Relaxed point defects in Ba9Ge4O (I4/m)

Each is one defect in a periodic cell, named by the atoms that it adds and removes. Nearby atoms may have rearranged, and its site needn't be the most stable one. Unless it was free, the lattice is the bulk crystal's, which may come from another functional.

One O vacancy (Ba36Ge16O3, charge +1, atomic moments summing to 0.2 μB), relaxed in r2SCAN:
55
Lattice="0 0 11.1823 0 -13.4907 0 13.4907 0 0" pbc="T T T"
Ge 3.296 -12.148 0.022
Ge 12.158 -10.198 0.018
O 6.747 -6.743 0.003
Ba 4.434 -5.289 0.009
Ba 10.992 -11.929 2.801
Ba 5.165 -11.556 2.807
Ba 1.55 -10.986 2.785
Ge 8.108 -10.044 2.774
Ba 11.566 -8.333 2.781
Ge 3.455 -8.101 2.772
Ba 6.747 -6.743 2.793
Ge 10.04 -5.386 2.815
Ba 1.929 -5.154 2.804
Ge 5.387 -3.443 2.811
Ba 11.946 -2.501 2.803
Ba 8.33 -1.931 2.779
Ba 2.503 -1.557 2.785
Ge 3.291 -12.163 5.596
Ba 8.663 -11.889 5.624
Ge 12.151 -10.203 5.592
Ba 5.299 -9.059 5.621
Ba 1.579 -8.627 5.598
Ba 9.06 -8.198 5.576
O 6.748 -6.744 5.584
Ba 4.431 -5.284 5.612
Ba 11.895 -4.828 5.627
Ba 8.188 -4.423 5.589
Ge 1.336 -3.289 5.567
Ba 4.858 -1.594 5.606
Ge 10.198 -1.338 5.564
Ba 13.481 -13.486 5.698
O 0.002 -13.489 8.383
Ba 11.144 -12.011 8.415
Ba 5.132 -11.552 8.39
Ba 1.469 -11.135 8.362
Ge 8.075 -10.036 8.371
Ba 11.55 -8.373 8.37
Ge 3.449 -8.069 8.363
Ba 6.747 -6.744 8.384
Ge 10.045 -5.418 8.406
Ba 1.945 -5.114 8.398
Ge 5.419 -3.451 8.397
Ba 12.026 -2.351 8.405
Ba 8.362 -1.936 8.379
Ba 2.35 -1.475 8.353
Ba 1.599 -8.66 11.142
Ba 8.195 -4.428 11.148
Ba 4.83 -1.599 11.144
Ba 0.013 0 11.07
Ba 8.637 -11.893 11.162
Ba 5.306 -9.064 11.18
Ba 9.064 -8.203 11.156
Ba 11.915 -4.858 11.171
Ge 1.344 -3.284 11.176
Ge 10.204 -1.325 11.172

One Ge vacancy (Ba36Ge15O4, charge +4), relaxed in r2SCAN:
55
Lattice="0 0 11.1823 0 -13.4907 0 13.4907 0 0" pbc="T T T"
Ba 13.421 -13.472 0
Ge 3.267 -12.176 0.001
Ba 8.689 -11.912 0.009
Ge 12.169 -10.259 0.02
Ba 5.348 -9.148 0.044
Ba 4.511 -5.443 0.009
Ba 1.372 -11.111 2.73
Ba 11.557 -8.319 2.744
Ge 5.328 -3.421 2.717
Ba 11.132 -12.036 2.785
Ba 5.156 -11.635 2.83
Ge 8.047 -10.048 2.783
Ge 3.433 -8.038 2.795
Ba 6.796 -6.779 2.797
Ge 10.062 -5.353 2.775
Ba 1.938 -5.125 2.811
Ba 8.344 -1.957 2.761
O 0.015 -0.017 2.79
Ba 12.009 -2.289 3.007
Ba 2.373 -1.264 3.004
Ba 4.479 -5.307 5.542
Ba 13.397 -13.335 5.589
Ge 3.24 -12.29 5.611
Ba 8.655 -11.893 5.603
Ge 12.116 -10.152 5.577
Ba 5.318 -9.053 5.572
Ba 1.6 -8.679 5.571
Ba 9.081 -8.241 5.61
O 6.74 -6.752 5.587
Ba 11.946 -5.038 5.591
Ba 8.251 -4.489 5.569
Ge 1.3 -3.321 5.56
Ba 5.065 -1.601 5.587
Ge 10.113 -1.356 5.587
Ba 2.363 -1.292 8.145
Ba 12.001 -2.29 8.186
Ba 1.996 -5.132 8.33
Ba 11.111 -12.043 8.426
Ba 5.118 -11.554 8.369
Ba 1.347 -11.132 8.429
Ge 8.054 -10.06 8.38
Ba 11.626 -8.316 8.409
Ge 3.42 -8.078 8.38
Ba 6.752 -6.791 8.366
Ge 10.055 -5.398 8.432
Ba 8.32 -1.973 8.396
O 13.483 -0.014 8.376
Ge 5.267 -3.445 8.468
Ba 9.063 -8.199 11.122
Ge 10.242 -1.393 11.149
Ba 1.609 -8.678 11.176
O 6.725 -6.77 11.18
Ba 11.814 -4.711 11.177
Ba 8.163 -4.443 11.174
Ba 5.073 -1.448 11.169

One Ge vacancy (Ba36Ge15O4, charge +2), relaxed in r2SCAN:
55
Lattice="0 0 11.1823 0 -13.4907 0 13.4907 0 0" pbc="T T T"
Ge 3.277 -12.179 0.019
Ba 8.7 -11.896 0.004
Ge 12.166 -10.237 0.014
Ba 5.293 -9.113 0.035
Ba 8.187 -4.446 0.001
Ba 1.415 -11.14 2.742
Ge 5.338 -3.451 2.722
Ba 11.134 -12.032 2.803
Ba 5.13 -11.561 2.823
Ge 8.071 -10.052 2.773
Ba 11.586 -8.318 2.757
Ge 3.422 -8.085 2.804
Ba 6.752 -6.754 2.797
Ge 10.045 -5.382 2.799
Ba 1.959 -5.166 2.817
Ba 8.33 -1.971 2.786
O -0.001 -0.027 2.779
Ba 11.99 -2.305 2.937
Ba 2.345 -1.346 2.917
Ba 9.081 -8.235 5.548
Ba 13.445 -13.414 5.584
Ge 3.27 -12.237 5.61
Ba 8.648 -11.905 5.6
Ge 12.134 -10.181 5.596
Ba 5.304 -9.045 5.596
Ba 1.608 -8.71 5.586
O 6.756 -6.751 5.587
Ba 4.461 -5.303 5.597
Ba 11.927 -4.944 5.594
Ba 8.235 -4.466 5.599
Ge 1.337 -3.312 5.57
Ba 4.934 -1.622 5.565
Ge 10.149 -1.357 5.592
Ba 12.004 -2.283 8.244
Ba 2.372 -1.331 8.207
Ba 11.134 -12.032 8.383
Ba 5.115 -11.503 8.384
Ba 1.412 -11.15 8.402
Ge 8.083 -10.052 8.374
Ba 11.56 -8.333 8.389
Ge 3.465 -8.068 8.37
Ba 6.76 -6.789 8.374
Ge 10.061 -5.392 8.417
Ba 1.957 -5.151 8.352
Ge 5.314 -3.437 8.427
Ba 8.321 -1.965 8.392
O 0.007 -0.012 8.384
Ba 4.49 -5.37 11.15
Ba 13.442 -13.462 11.181
Ba 1.594 -8.661 11.158
Ba 9.037 -8.219 11.166
O 6.714 -6.751 11.179
Ba 11.833 -4.729 11.174
Ba 5.064 -1.457 11.167
Ge 10.213 -1.381 11.167

One Ge vacancy (Ba36Ge15O4, charge +3, atomic moments summing to 0.2 μB), relaxed in r2SCAN:
55
Lattice="0 0 11.1823 0 -13.4907 0 13.4907 0 0" pbc="T T T"
Ge 3.268 -12.186 0.026
Ba 8.684 -11.908 0.008
Ge 12.171 -10.251 0.012
Ba 5.302 -9.138 0.042
O 6.719 -6.769 0
Ba 4.514 -5.411 -0.001
Ba 1.375 -11.11 2.722
Ba 11.55 -8.344 2.749
Ge 5.328 -3.433 2.706
Ba 11.129 -12.028 2.784
Ba 5.144 -11.585 2.828
Ge 8.059 -10.049 2.769
Ge 3.426 -8.056 2.807
Ba 6.787 -6.777 2.799
Ge 10.06 -5.373 2.781
Ba 1.966 -5.126 2.807
Ba 8.345 -1.979 2.758
O 0.013 -0.025 2.789
Ba 12.013 -2.303 3.007
Ba 2.375 -1.274 3.005
Ba 13.409 -13.338 5.584
Ge 3.26 -12.275 5.606
Ba 8.642 -11.889 5.597
Ge 12.118 -10.164 5.596
Ba 5.308 -9.05 5.59
Ba 1.594 -8.704 5.585
Ba 9.072 -8.26 5.588
O 6.742 -6.752 5.588
Ba 4.477 -5.293 5.558
Ba 11.944 -5.026 5.6
Ba 8.252 -4.483 5.578
Ge 1.308 -3.332 5.56
Ba 5.031 -1.621 5.576
Ge 10.115 -1.357 5.588
Ba 2.374 -1.293 8.123
Ba 12.007 -2.29 8.186
Ba 1.987 -5.127 8.346
Ba 11.118 -12.029 8.417
Ba 5.103 -11.505 8.382
Ba 1.373 -11.131 8.437
Ge 8.065 -10.057 8.385
Ba 11.595 -8.34 8.402
Ge 3.436 -8.07 8.367
Ba 6.745 -6.782 8.368
Ge 10.057 -5.408 8.428
Ba 8.323 -1.986 8.405
O 0.007 -0.018 8.371
Ge 5.28 -3.443 8.452
Ba 9.049 -8.225 11.143
Ba 13.427 -13.451 11.179
Ba 1.607 -8.669 11.164
Ba 11.816 -4.696 11.17
Ba 8.162 -4.446 11.178
Ba 5.098 -1.449 11.161
Ge 10.251 -1.39 11.154

One Ba vacancy (Ba35Ge16O4, charge -2), relaxed in r2SCAN:
55
Lattice="0 0 11.1823 0 -13.4907 0 13.4907 0 0" pbc="T T T"
Ge 3.33 -12.204 0.016
Ba 8.541 -11.894 0.004
Ge 12.163 -10.19 0.001
Ba 5.19 -8.75 0.028
Ba 11.696 -4.782 0.015
Ba 2.375 -5.093 2.424
Ba 11.159 -12.097 2.702
Ba 5.139 -11.537 2.743
Ba 12.167 -2.385 2.735
Ba 8.464 -2.037 2.748
O 0.004 -13.489 2.83
Ge 8.092 -10.045 2.792
Ba 11.518 -8.36 2.789
Ge 3.386 -8.187 2.838
Ba 6.671 -6.694 2.77
Ge 9.996 -5.414 2.847
Ba 1.441 -11.139 2.9
Ge 5.477 -3.411 2.882
Ba 2.335 -1.382 2.949
Ba 8.992 -8.147 5.542
Ba 13.364 -13.476 5.589
Ge 3.286 -12.205 5.602
Ba 8.741 -11.872 5.587
Ge 12.145 -10.195 5.588
Ba 5.222 -9.088 5.572
Ba 1.464 -8.4 5.585
O 6.706 -6.772 5.591
Ba 4.329 -5.245 5.604
Ba 11.916 -4.781 5.603
Ba 8.158 -4.414 5.605
Ge 1.419 -3.371 5.577
Ba 4.978 -1.545 5.579
Ge 10.212 -1.357 5.571
Ba 2.347 -1.386 8.192
Ba 1.44 -11.136 8.254
Ge 8.105 -10.056 8.347
Ge 3.403 -8.205 8.31
Ge 5.487 -3.405 8.32
Ba 11.498 -8.363 8.356
Ba 6.665 -6.768 8.377
Ge 9.978 -5.423 8.392
Ba 8.457 -1.96 8.406
O 0.007 -0.008 8.351
Ba 11.17 -12.088 8.486
Ba 5.146 -11.519 8.457
Ba 12.168 -2.385 8.472
Ba 2.409 -5.093 8.791
Ba 7.71 -4.484 11.106
Ba 0.104 -13.448 11.175
Ba 1.605 -8.747 11.164
Ba 9.105 -8.207 11.161
O 6.934 -6.885 11.177
Ge 1.168 -3.167 11.176
Ba 4.599 -1.916 11.176
Ge 10.245 -1.275 11.169

One interstitial O atom (Ba36Ge16O5, charge -2), relaxed in r2SCAN:
57
Lattice="0 0 11.1823 0 -13.4907 0 13.4907 0 0" pbc="T T T"
Ba 8.723 -11.873 0.028
Ge 12.15 -10.191 0.044
O 6.741 -6.747 0.019
Ge 1.322 -3.301 0.024
Ba 4.786 -1.619 0.006
Ba 9.133 -8.175 0.135
Ba 4.365 -5.319 0.191
Ge 3.543 -8.166 2.697
Ge 9.946 -5.319 2.74
O -0.001 -13.489 2.795
Ba 5.125 -11.562 2.77
Ba 1.494 -11.224 2.785
Ge 8.054 -10.072 2.798
Ba 6.758 -6.753 2.81
Ge 5.433 -3.422 2.829
Ba 12.001 -2.268 2.825
Ba 8.363 -1.948 2.766
Ba 2.32 -1.551 2.811
Ba 11.169 -11.934 2.858
Ba 11.824 -8.072 2.899
Ba 1.68 -5.397 2.92
O 0.002 -6.737 4.19
Ba 1.341 -8.42 5.463
Ba 12.165 -5.076 5.485
Ba 8.297 -4.438 5.541
Ge 3.329 -12.176 5.587
Ba 8.666 -11.876 5.623
Ba 5.184 -9.063 5.552
Ba 9.02 -8.242 5.568
O 6.75 -6.75 5.586
Ba 4.481 -5.264 5.587
Ba 4.784 -1.633 5.609
Ge 10.162 -1.293 5.553
Ba 0.006 -0.004 5.568
Ge 12.072 -10.292 5.675
Ge 1.425 -3.189 5.659
Ba 1.417 -11.113 8.198
Ba 12.061 -2.382 8.227
Ge 3.441 -8.083 8.322
Ba 11.164 -12.11 8.429
Ba 5.12 -11.519 8.381
Ge 8.097 -10.029 8.427
Ba 11.434 -8.416 8.425
Ba 6.74 -6.746 8.391
Ge 10.046 -5.426 8.376
Ge 5.395 -3.468 8.449
Ba 8.355 -1.976 8.353
Ba 2.319 -1.389 8.421
O 13.482 -0.004 8.366
Ba 2.067 -5.079 8.457
Ge 3.279 -12.155 11.148
Ba 1.667 -8.809 11.109
Ba 11.84 -4.702 11.138
Ba 8.14 -4.426 11.13
Ge 10.201 -1.357 11.11
Ba 5.353 -9.062 11.152
Ba 13.484 -0.004 11.175

One interstitial Ge atom (Ba36Ge17O4, charge +2), relaxed in r2SCAN:
57
Lattice="0 0 11.1823 0 -13.4907 0 13.4907 0 0" pbc="T T T"
Ge 3.297 -12.123 0.025
Ba 8.544 -11.79 0.026
Ge 12.08 -10.13 0.026
O 6.742 -6.731 0.01
Ba 4.456 -5.344 0.022
Ba 4.851 -1.608 0.036
Ge 10.074 -1.161 -0.001
Ba 9.054 -8.142 0.058
Ba 12.432 -5.672 0.239
Ge 1.093 -7.647 2.485
Ba 12.013 -2.385 2.509
Ge 3.465 -8.024 2.705
O 13.404 -13.479 2.774
Ba 11.081 -12.135 2.762
Ba 5.122 -11.551 2.767
Ge 8.026 -10.013 2.838
Ba 6.777 -6.654 2.807
Ge 10.02 -5.407 2.793
Ba 2.129 -4.701 2.848
Ge 5.389 -3.453 2.828
Ba 8.328 -1.959 2.826
Ba 2.273 -1.203 2.829
Ba 11.453 -8.442 2.873
Ba 1.25 -11.107 2.971
Ge 3.279 -12.157 5.504
Ba 8.682 -11.863 5.618
Ba 5.386 -9.074 5.646
Ba 9.058 -8.168 5.577
O 6.754 -6.74 5.602
Ba 11.983 -4.783 5.552
Ba 8.28 -4.418 5.633
Ba 4.811 -1.612 5.623
Ge 10.128 -1.372 5.581
Ba 13.277 -0.242 5.606
Ge 12.12 -10.271 5.674
Ba 1.464 -8.41 5.65
Ba 4.454 -5.314 5.705
Ge 1.418 -3.252 5.68
Ba 1.3 -11.216 8.01
Ge 3.511 -8.042 8.28
O 13.45 -13.485 8.392
Ba 5.074 -11.623 8.369
Ge 7.984 -10.005 8.379
Ba 11.384 -8.46 8.382
Ba 6.807 -6.667 8.406
Ba 1.932 -5.093 8.449
Ge 5.399 -3.432 8.445
Ba 8.309 -1.874 8.381
Ba 2.28 -1.405 8.44
Ba 11.115 -12.154 8.49
Ge 10.157 -5.426 8.464
Ba 12.036 -2.482 8.726
Ba 1.704 -9.079 10.907
Ba 5.385 -9.045 11.046
Ba 0.049 -13.368 11.167
Ba 8.369 -4.38 11.165
Ge 1.242 -3.183 11.179

One interstitial Ge atom (Ba36Ge17O4, charge +4), loosely relaxed in r2SCAN:
57
Lattice="0 0 11.1823 0 -13.4907 0 13.4907 0 0" pbc="T T T"
Ge 3.386 -12.04 0.049
Ba 8.759 -11.939 0.02
Ge 12.086 -10.098 0.018
Ba 5.234 -9.046 0.073
O 6.707 -6.699 0.086
Ge 10.767 -1.424 0.124
Ba 4.43 -5.306 0.235
Ba 8.15 -4.497 0.197
Ge 12.843 -2.649 0.496
Ba 11.335 -12.121 2.726
Ba 1.387 -5.096 2.683
Ge 5.576 -3.278 2.706
Ba 5.286 -11.768 2.773
Ge 8.127 -10.109 2.75
Ge 3.354 -7.806 2.774
Ba 6.85 -6.892 2.841
Ba 2.211 -1.291 2.848
Ba 1.566 -10.988 2.929
Ba 11.365 -8.472 2.861
Ge 10.104 -5.39 2.948
Ba 8.469 -1.827 2.862
O 0.167 -13.217 2.96
Ba 11.926 -2.501 3.477
Ba 4.375 -5.247 5.208
Ge 1.224 -3.35 5.541
Ba 13.48 -13.307 5.585
Ge 3.382 -12.185 5.593
Ba 8.625 -11.877 5.602
Ge 12.163 -10.148 5.645
Ba 5.17 -9.034 5.569
Ba 1.479 -8.331 5.58
O 6.689 -6.734 5.569
Ba 8.102 -4.433 5.627
Ba 5.053 -1.55 5.555
Ba 8.95 -8.223 5.714
Ba 11.874 -5.235 5.832
Ge 10.064 -1.305 5.815
Ba 2.425 -1.211 8.053
Ba 1.485 -10.995 8.166
Ba 11.185 -12.103 8.34
Ba 2.239 -5.04 8.294
Ba 12.314 -2.368 8.293
O 0.092 -13.397 8.36
Ba 5.187 -11.503 8.431
Ge 8.127 -10.083 8.435
Ba 11.459 -8.455 8.405
Ge 3.425 -8.077 8.363
Ba 6.591 -6.647 8.396
Ge 5.392 -3.382 8.376
Ge 9.902 -5.421 8.517
Ba 8.463 -2.101 8.571
Ge 1.531 -3.08 10.9
Ba 0.259 -13.046 11.059
Ba 8.946 -8.247 11.064
Ba 4.725 -1.556 11.114
Ba 1.618 -8.729 11.153
Ba 11.858 -5.594 11.155

One interstitial Ge atom (Ba36Ge17O4, charge -2), loosely relaxed in r2SCAN:
57
Lattice="0 0 11.1823 0 -13.4907 0 13.4907 0 0" pbc="T T T"
Ge 3.384 -12.234 0.007
Ba 8.69 -11.878 0.029
Ba 9.012 -8.142 0.001
Ba 4.419 -5.273 0.072
Ba 1.032 -7.949 0.265
Ba 1.498 -11.11 2.7
Ge 3.472 -8.109 2.749
Ba 11.231 -12.344 2.833
Ba 5.144 -11.511 2.792
Ge 8.056 -10.073 2.79
Ba 11.25 -8.764 2.791
Ba 6.732 -6.792 2.799
Ge 12.532 -5.96 2.759
Ge 9.979 -5.527 2.777
Ba 1.968 -5.071 2.844
Ge 5.535 -3.428 2.811
Ba 12.261 -2.508 2.829
Ba 8.535 -2.066 2.769
Ba 2.425 -1.372 2.754
O 0.102 -0.004 2.788
Ba 1.186 -8.191 5.387
Ba 0.15 -13.406 5.615
Ge 3.37 -12.165 5.612
Ba 8.674 -11.887 5.573
Ge 12.122 -10.295 5.641
Ba 5.113 -9.047 5.592
Ba 9.021 -8.154 5.588
O 6.73 -6.739 5.593
Ba 4.444 -5.252 5.581
Ba 11.948 -4.755 5.631
Ba 8.226 -4.441 5.631
Ge 1.455 -3.199 5.629
Ba 4.882 -1.597 5.583
Ge 10.255 -1.351 5.566
Ba 12.13 -2.306 8.34
O 0.049 -13.485 8.389
Ba 11.189 -12.127 8.389
Ba 5.141 -11.502 8.388
Ge 8.104 -10.055 8.372
Ba 11.431 -8.446 8.376
Ge 3.345 -8.041 8.354
Ba 6.668 -6.793 8.377
Ge 9.997 -5.48 8.388
Ba 2.116 -4.999 8.395
Ge 5.483 -3.465 8.388
Ba 8.408 -1.902 8.359
Ba 2.416 -1.299 8.396
Ba 1.452 -10.948 8.477
Ge 12.158 -10.309 11.145
Ba 11.896 -4.673 11.135
Ba 8.181 -4.444 11.085
Ge 1.446 -3.233 11.139
Ge 10.245 -1.354 11.135
Ba 0.074 -13.476 11.163
Ba 5.088 -9.046 11.165
O 6.715 -6.74 11.17
Ba 4.92 -1.631 11.168

One interstitial Ge atom (Ba36Ge17O4, charge +1, atomic moments summing to 0.4 μB), relaxed in r2SCAN:
57
Lattice="0 0 11.1823 0 -13.4907 0 13.4907 0 0" pbc="T T T"
Ge 3.28 -12.126 0.016
Ba 8.572 -11.787 0.03
Ge 12.031 -10.144 0.001
O 6.729 -6.728 0.01
Ge 1.246 -3.187 0.005
Ba 4.858 -1.6 0.049
Ba 9.053 -8.149 0.065
Ba 4.436 -5.345 0.053
Ba 12.433 -5.673 0.231
Ge 1.095 -7.641 2.505
Ba 11.994 -2.377 2.5
Ge 3.496 -7.997 2.739
O 13.403 -13.477 2.774
Ba 11.082 -12.117 2.767
Ba 5.109 -11.535 2.766
Ge 8.022 -10.018 2.843
Ba 6.788 -6.674 2.807
Ge 10.029 -5.378 2.786
Ge 5.402 -3.442 2.836
Ba 8.335 -1.949 2.819
Ba 2.288 -1.19 2.817
Ba 11.46 -8.411 2.871
Ba 2.145 -4.707 2.862
Ba 1.272 -11.116 2.956
Ge 3.28 -12.157 5.506
Ba 11.997 -4.816 5.54
Ba 8.664 -11.884 5.612
Ba 1.47 -8.423 5.637
Ba 9.06 -8.171 5.563
O 6.756 -6.751 5.603
Ba 8.303 -4.439 5.613
Ba 4.808 -1.604 5.616
Ge 10.125 -1.372 5.585
Ba 13.281 -0.221 5.607
Ge 12.137 -10.282 5.672
Ba 5.371 -9.079 5.657
Ba 4.466 -5.312 5.68
Ge 1.41 -3.246 5.692
Ba 1.306 -11.218 8.021
Ge 3.502 -8.04 8.294
O 13.452 -13.487 8.391
Ba 5.07 -11.624 8.374
Ge 7.98 -10.009 8.374
Ba 11.381 -8.46 8.362
Ba 6.809 -6.669 8.406
Ba 8.332 -1.912 8.384
Ba 11.1 -12.172 8.465
Ge 10.145 -5.425 8.462
Ba 1.974 -5.081 8.453
Ge 5.391 -3.435 8.451
Ba 2.287 -1.39 8.45
Ba 12.027 -2.481 8.711
Ba 1.656 -9.053 10.925
Ba 5.373 -9.046 11.053
Ba 0.027 -13.371 11.164
Ba 8.365 -4.388 11.181
Ge 10.071 -1.172 11.172

One interstitial Ge atom (Ba36Ge17O4, charge -1, atomic moments summing to 0.4 μB), loosely relaxed in r2SCAN:
57
Lattice="0 0 11.1823 0 -13.4907 0 13.4907 0 0" pbc="T T T"
Ge 3.391 -12.241 0.004
Ba 8.694 -11.893 0.018
Ba 4.417 -5.29 0.054
Ba 1.054 -7.959 0.249
Ba 1.501 -11.114 2.704
Ge 12.509 -5.933 2.746
Ba 11.227 -12.31 2.83
Ba 5.145 -11.522 2.792
Ge 8.073 -10.079 2.79
Ba 11.264 -8.763 2.782
Ge 3.458 -8.106 2.76
Ba 6.723 -6.803 2.792
Ge 10.003 -5.509 2.779
Ba 2.019 -5.059 2.841
Ge 5.518 -3.451 2.809
Ba 12.242 -2.434 2.843
Ba 8.492 -2.043 2.787
Ba 2.426 -1.368 2.755
O 0.098 -0.004 2.787
Ba 1.207 -8.183 5.412
Ba 0.15 -13.391 5.615
Ge 3.371 -12.178 5.617
Ba 8.671 -11.904 5.578
Ge 12.125 -10.282 5.634
Ba 5.111 -9.05 5.598
Ba 9.01 -8.17 5.611
O 6.738 -6.743 5.585
Ba 4.441 -5.276 5.59
Ba 11.93 -4.726 5.647
Ge 1.453 -3.211 5.632
Ba 4.875 -1.612 5.579
Ge 10.261 -1.358 5.564
Ba 8.198 -4.435 5.655
Ge 3.339 -8.049 8.347
Ba 12.143 -2.279 8.336
O 0.053 -13.48 8.39
Ba 11.198 -12.11 8.383
Ba 5.158 -11.522 8.383
Ge 8.109 -10.06 8.37
Ba 11.455 -8.43 8.381
Ba 6.671 -6.806 8.378
Ge 9.993 -5.477 8.389
Ba 2.112 -5.009 8.39
Ge 5.499 -3.468 8.388
Ba 8.41 -1.88 8.366
Ba 2.414 -1.301 8.41
Ba 1.458 -10.952 8.477
Ba 11.892 -4.692 11.071
Ba 8.159 -4.445 11.078
Ge 1.423 -3.262 11.147
Ba 0.074 -13.465 11.16
Ge 12.153 -10.303 11.154
Ba 5.075 -9.054 11.151
Ba 9.007 -8.149 11.161
O 6.713 -6.746 11.169
Ba 4.931 -1.628 11.17
Ge 10.247 -1.376 11.171

One interstitial Ba atom (Ba37Ge16O4, charge +2), relaxed in r2SCAN:
57
Lattice="0 0 11.1823 0 -13.4907 0 13.4907 0 0" pbc="T T T"
Ge 3.393 -12.173 0.029
Ba 1.528 -8.304 0.015
Ge 10.242 -1.293 0.037
Ba 11.945 -4.811 0.053
Ba 8.283 -4.389 0.234
Ba 11.127 -8.65 2.498
Ba 2.588 -4.743 2.548
Ba 1.38 -10.995 2.646
Ge 8.073 -10.039 2.658
Ba 6.643 -6.849 2.683
Ge 5.631 -3.42 2.708
Ba 2.409 -1.189 2.679
O 0.075 -13.433 2.788
Ba 5.095 -11.408 2.797
Ba 12.229 -2.349 2.769
Ba 8.406 -1.584 2.797
Ba 11.237 -12.173 2.859
Ge 3.314 -7.991 2.878
Ge 10.31 -5.472 2.946
Ba 0.039 -6.636 4.161
Ba 7.994 -4.351 5.272
Ge 12.282 -9.949 5.382
Ge 1.301 -3.421 5.37
Ba 8.64 -11.757 5.51
Ba 9.227 -8.001 5.478
O 6.795 -6.691 5.515
Ba 4.872 -1.648 5.475
Ba 0.148 -13.442 5.609
Ge 3.4 -12.198 5.618
Ge 10.255 -1.148 5.592
Ba 1.989 -9.191 5.732
Ba 5.541 -9.028 5.747
Ba 4.337 -5.423 5.682
Ba 11.549 -4.198 5.792
Ba 11.241 -11.948 8.157
Ge 8.102 -9.973 8.252
Ba 11.725 -8.246 8.273
Ba 6.929 -6.561 8.291
Ba 1.724 -5.134 8.276
Ge 5.471 -3.349 8.269
Ba 2.432 -1.427 8.298
O 0.084 -13.416 8.376
Ba 5.276 -11.746 8.362
Ge 3.499 -7.95 8.392
Ba 8.452 -1.959 8.362
Ge 10.1 -5.338 8.488
Ba 12.135 -2.181 8.639
Ba 1.516 -11.144 8.669
Ba 4.518 -5.279 10.776
Ba 9.041 -8.117 10.873
Ge 12.251 -10.179 11.027
Ba 8.77 -11.832 11.078
Ba 5.292 -9.066 11.053
O 6.791 -6.694 11.1
Ge 1.387 -3.204 11.062
Ba 4.986 -1.57 11.126
Ba 0.011 -13.419 11.172

One interstitial Ba atom (Ba37Ge16O4, charge +1, atomic moments summing to 0.3 μB), relaxed in r2SCAN:
57
Lattice="0 0 11.1823 0 -13.4907 0 13.4907 0 0" pbc="T T T"
Ge 3.404 -12.175 0.039
Ba 1.497 -8.277 0.085
Ba 12.003 -4.882 0.099
Ge 10.238 -1.297 0.052
Ba 8.301 -4.392 0.256
Ba 11.173 -8.613 2.493
Ba 2.557 -4.779 2.536
Ge 8.088 -10.04 2.636
Ba 1.402 -11.009 2.689
Ba 6.663 -6.833 2.688
Ge 5.618 -3.425 2.706
Ba 2.389 -1.209 2.652
O 0.071 -13.437 2.77
Ba 11.235 -12.156 2.814
Ba 5.099 -11.396 2.806
Ba 12.196 -2.341 2.789
Ba 8.396 -1.595 2.81
Ge 3.374 -8.032 2.899
Ge 10.242 -5.451 2.968
Ba 0.052 -6.625 4.137
Ba 8.008 -4.343 5.314
Ge 1.348 -3.351 5.338
Ge 12.247 -10.023 5.365
Ba 8.673 -11.751 5.507
Ba 9.21 -8.014 5.465
O 6.795 -6.692 5.527
Ba 4.81 -1.653 5.458
Ba 0.127 -13.443 5.602
Ge 3.382 -12.172 5.625
Ge 10.256 -1.169 5.604
Ba 1.935 -9.131 5.745
Ba 4.343 -5.404 5.66
Ba 5.507 -9.022 5.769
Ba 11.589 -4.259 5.812
Ba 11.243 -11.925 8.146
Ge 8.091 -9.979 8.243
Ba 11.825 -8.169 8.201
Ba 1.687 -5.16 8.215
Ba 6.935 -6.574 8.298
Ge 5.459 -3.346 8.254
Ba 2.415 -1.431 8.297
O 0.076 -13.405 8.373
Ba 5.278 -11.756 8.363
Ge 3.497 -7.956 8.416
Ba 8.453 -1.974 8.375
Ge 10.083 -5.323 8.513
Ba 1.532 -11.131 8.679
Ba 12.129 -2.178 8.658
Ba 9.06 -8.13 10.848
Ba 4.522 -5.283 10.77
Ge 12.23 -10.176 11.001
Ge 1.397 -3.202 11.04
Ba 8.777 -11.83 11.062
Ba 5.304 -9.069 11.072
O 6.801 -6.696 11.097
Ba 4.974 -1.586 11.128
Ba 0.014 -13.408 11.16

O in place of one Ge atom (Ba36Ge15O5, charge +2), relaxed in r2SCAN:
56
Lattice="0 0 11.1823 0 -13.4907 0 13.4907 0 0" pbc="T T T"
Ba 13.412 -13.487 0.002
Ge 3.303 -12.257 0.018
Ba 8.665 -11.87 0.01
Ge 12.173 -10.267 0.002
Ba 5.219 -9.067 0.015
Ba 4.551 -5.337 0.011
Ba 12.125 -4.828 0.001
Ba 8.368 -4.442 0.017
Ba 1.385 -11.022 2.523
Ba 1.872 -5.155 2.519
Ge 5.362 -3.375 2.731
Ba 8.402 -1.969 2.744
O 0.022 -13.465 2.793
Ba 11.12 -12.033 2.773
Ba 5.112 -11.477 2.833
Ge 8.068 -9.999 2.774
Ba 11.435 -8.387 2.754
Ge 3.444 -8.03 2.798
Ba 6.727 -6.706 2.815
Ge 10.114 -5.351 2.806
Ba 12.058 -2.284 3.114
Ba 2.404 -1.197 3.065
Ba 8.228 -4.466 5.54
Ba -0.001 -13.162 5.586
Ge 3.296 -12.211 5.61
Ba 8.634 -11.822 5.599
Ge 12.08 -10.098 5.594
Ba 5.295 -8.959 5.607
Ba 1.624 -8.762 5.57
Ba 9.054 -8.204 5.595
O 6.727 -6.699 5.59
Ba 4.247 -5.222 5.566
Ba 12.061 -5.18 5.607
Ge 1.27 -3.273 5.559
Ba 5.142 -1.532 5.579
Ge 10.08 -1.278 5.584
Ba 12.033 -2.267 8.087
Ba 2.397 -1.225 8.06
O 0.014 -13.465 8.377
Ba 11.109 -12.052 8.437
Ba 5.087 -11.46 8.367
Ge 8.056 -10.006 8.392
Ba 11.485 -8.386 8.402
Ge 3.43 -8.028 8.357
Ba 6.715 -6.667 8.356
Ge 10.106 -5.38 8.426
Ba 8.374 -2.027 8.413
Ge 5.276 -3.379 8.467
Ba 1.385 -11.053 8.64
Ba 1.887 -5.151 8.653
Ba 8.986 -8.185 11.138
Ge 10.282 -1.327 11.138
Ba 1.417 -8.134 11.176
O 6.73 -6.723 11.179
O 1.138 -5.577 11.177
Ba 5.227 -1.416 11.171
